Relaxed structures from a DFT study of the aqueous equilibrium [Hf(OH)4(H2O)2] + CH4N2O ⇌ [Hf(CH4N2O)(OH)4(H2O)] + H2O; ligand, in any protonation state: urea

They can include metastable forms and fragments. Learned potentials proposed many of the starting structures.

A dissolved species (1 C, 10 H, 1 Hf, 2 N and 6 O atoms, singlet), relaxed in B3LYP-D4 in a continuum of water:
20
pbc="F F F"
Hf 1.086 -0.831 0.305
N -2.3 1.988 -0.632
C -1.565 0.863 -0.72
N -1.966 -0.122 -1.538
O -0.508 0.748 -0.027
H -3.148 2.119 -1.174
H -1.995 2.727 -0.008
H -2.798 -0.034 -2.113
H -1.36 -0.948 -1.603
O -0.139 -1.455 1.817
O 2.643 -2.059 0.74
O 2.246 0.387 -0.853
O 0.205 -1.965 -1.153
O 1.743 0.711 1.955
H 0.671 -2.127 -1.986
H -0.743 -0.943 2.369
H 1.134 0.885 2.691
H 2.563 -2.857 1.281
H 2.159 1.334 -1.018
H 2.074 1.577 1.668

A dissolved species (1 C, 8 H, 1 Hf, 2 N and 5 O atoms, singlet), relaxed in B3LYP-D4 in a continuum of water:
17
pbc="F F F"
Hf 0.375 1.306 -0.881
N -1.813 -1.874 1.352
C -0.706 -1.241 0.928
N 0.501 -1.724 1.246
O -0.822 -0.186 0.225
H -2.722 -1.5 1.099
H -1.766 -2.715 1.92
H 0.608 -2.555 1.819
H 1.314 -1.187 0.924
O 1.504 2.632 -1.877
O 1.943 0.343 0.006
O -0.632 2.726 0.146
O -0.446 0.497 -2.549
H 2.268 2.549 -2.461
H 2.85 0.626 -0.174
H -1.356 2.514 0.75
H -1.101 -0.211 -2.473

A dissolved species (1 C, 12 H, 1 Hf, 2 N and 7 O atoms, singlet), relaxed in B3LYP-D4 in a continuum of water:
23
pbc="F F F"
Hf -0.181 0.132 -1.184
N -0.482 -1.164 3.076
C -0.369 -0.277 2.07
N -0.152 1.014 2.341
O -0.472 -0.687 0.868
H -0.435 -0.878 4.049
H -0.668 -2.136 2.855
H -0.08 1.646 1.526
H -0.079 1.353 3.295
O 0.773 0.574 -2.939
O -1.993 0.997 -1.685
O -0.084 2.037 -0.253
O 1.315 -1.749 -1.334
O -1.184 -1.616 -1.784
O 1.998 0.535 -0.188
H 0.503 1.368 -3.421
H -2.58 0.469 -2.243
H -0.886 2.56 -0.383
H 0.678 -2.468 -1.495
H 1.793 -1.989 -0.523
H -2.143 -1.623 -1.892
H 2.754 0.42 -0.785
H 1.973 1.482 0.029

A dissolved species (1 C, 10 H, 1 Hf, 2 N and 6 O atoms, singlet), relaxed in B3LYP-D4 in a continuum of water:
20
pbc="F F F"
Hf -0.828 1.035 0.437
N 1.722 -2.409 -0.942
C 1.43 -1.268 -0.288
N 2.365 -0.696 0.485
O 0.276 -0.754 -0.41
H 1.005 -2.847 -1.511
H 2.631 -2.853 -0.865
H 2.121 0.2 0.924
H 3.299 -1.083 0.567
O -0.602 1.774 -1.459
O 0.928 1.661 1.279
O -2.644 -0.048 -0.593
O -2.009 2.568 1.05
O -1.356 -0.223 1.953
H -2.658 -0.099 -1.563
H -2.147 3.381 0.546
H -1.588 -1.16 1.94
H -0.392 1.271 -2.256
H 1.358 2.473 0.974
H -2.91 -0.924 -0.27

A dissolved species with 12 outer waters (1 C, 34 H, 1 Hf, 2 N and 18 O atoms, singlet), relaxed in B3LYP-D4 in a continuum of water:
56
pbc="F F F"
Hf 0.082 -0.911 -0.743
N -3.424 1.786 -0.73
C -2.631 0.841 -1.251
N -3.081 0.043 -2.228
O -1.429 0.729 -0.828
H -4.392 1.874 -1.024
H -3.091 2.318 0.078
H -4.061 0.042 -2.492
H -2.475 -0.744 -2.487
O -1.191 -1.63 0.784
O 1.438 -2.379 -0.312
O 1.406 0.205 -1.823
O -0.838 -1.777 -2.322
O 0.886 0.362 1.049
H -0.617 -1.568 -3.254
H -0.839 -2.408 1.26
H 0.173 0.536 1.71
H 1.196 -3.004 0.4
H 2.276 0.56 -1.558
H 1.354 1.223 0.897
O 1.98 -2.96 3.893
H 1.533 -2.631 4.688
H 2.364 -2.151 3.459
O 3.978 -1.49 0.124
H 3.994 -0.581 -0.239
H 3.069 -1.832 -0.092
O -3.893 -1.761 0.692
H -4.189 -0.839 0.676
H -2.901 -1.705 0.701
O 0.311 -3.788 1.911
H 0.117 -4.732 2.005
H 0.88 -3.547 2.686
O -0.291 -0.903 -4.961
H -1.105 -0.89 -5.486
H -0.177 0.026 -4.638
O -0.328 3.33 -0.397
H -0.908 3.389 0.395
H -0.547 2.436 -0.731
O 2.091 2.745 0.599
H 1.243 3.101 0.214
H 2.273 3.268 1.394
O 2.979 -0.789 2.607
H 3.486 -1.097 1.817
H 2.194 -0.374 2.191
O -2.132 2.91 1.682
H -2.443 3.452 2.421
H -1.906 2.029 2.064
O 0.182 1.543 -3.783
H 0.656 1.099 -3.022
H -0.64 1.881 -3.397
O -1.404 0.381 2.51
H -1.453 -0.436 1.93
H -1.42 0.069 3.427
O 3.852 1.194 -0.808
H 4.469 1.69 -1.366
H 3.347 1.865 -0.292

A dissolved species with 12 outer waters (1 C, 34 H, 1 Hf, 2 N and 18 O atoms, singlet), relaxed in B3LYP-D4 in a continuum of water:
56
pbc="F F F"
Hf 0.79 0.593 -0.215
N -2.295 3.803 -0.841
C -1.648 2.65 -1.083
N -1.854 2.004 -2.238
O -0.849 2.184 -0.207
H -2.954 4.196 -1.506
H -2.121 4.293 0.03
H -2.497 2.359 -2.939
H -1.369 1.109 -2.366
O -0.424 -0.182 1.318
O 2.228 -0.803 -0.051
O 1.859 1.937 -1.354
O -0.194 -0.288 -1.8
O 1.668 1.836 1.461
H 0.346 -0.568 -2.554
H -0.871 0.502 1.846
H 1.298 1.815 2.387
H 2.169 -1.624 0.489
H 2.134 1.641 -2.247
H 1.953 2.753 1.228
O 0.683 -1.421 3.391
H -0.039 -1.839 3.884
H 0.246 -0.996 2.597
O -2.675 -1.595 1.232
H -1.784 -1.141 1.274
H -2.631 -2.313 1.883
O -1.771 2.222 2.514
H -2.609 1.705 2.425
H -1.484 2.4 1.596
O -1.764 -2.448 -1.278
H -1.219 -1.644 -1.488
H -2.219 -2.215 -0.44
O 0.216 -4.105 -0.518
H -0.558 -3.525 -0.769
H -0.158 -4.987 -0.372
O 0.552 1.575 3.896
H 0.6 0.601 3.952
H -0.352 1.764 3.553
O 3.103 -1.549 -2.52
H 2.593 -2.37 -2.709
H 2.817 -1.288 -1.606
O -4.002 0.619 2.239
H -3.613 -0.207 1.859
H -4.63 0.932 1.57
O 1.915 -3.115 1.462
H 1.226 -3.491 0.869
H 1.438 -2.671 2.196
O 2.494 4.05 0.119
H 1.823 4.739 0.004
H 2.296 3.369 -0.585
O 1.63 -3.89 -2.894
H 2.217 -4.656 -2.982
H 1.155 -4.031 -2.039
O 2.595 0.77 -3.846
H 2.743 -0.125 -3.44
H 1.798 0.67 -4.388
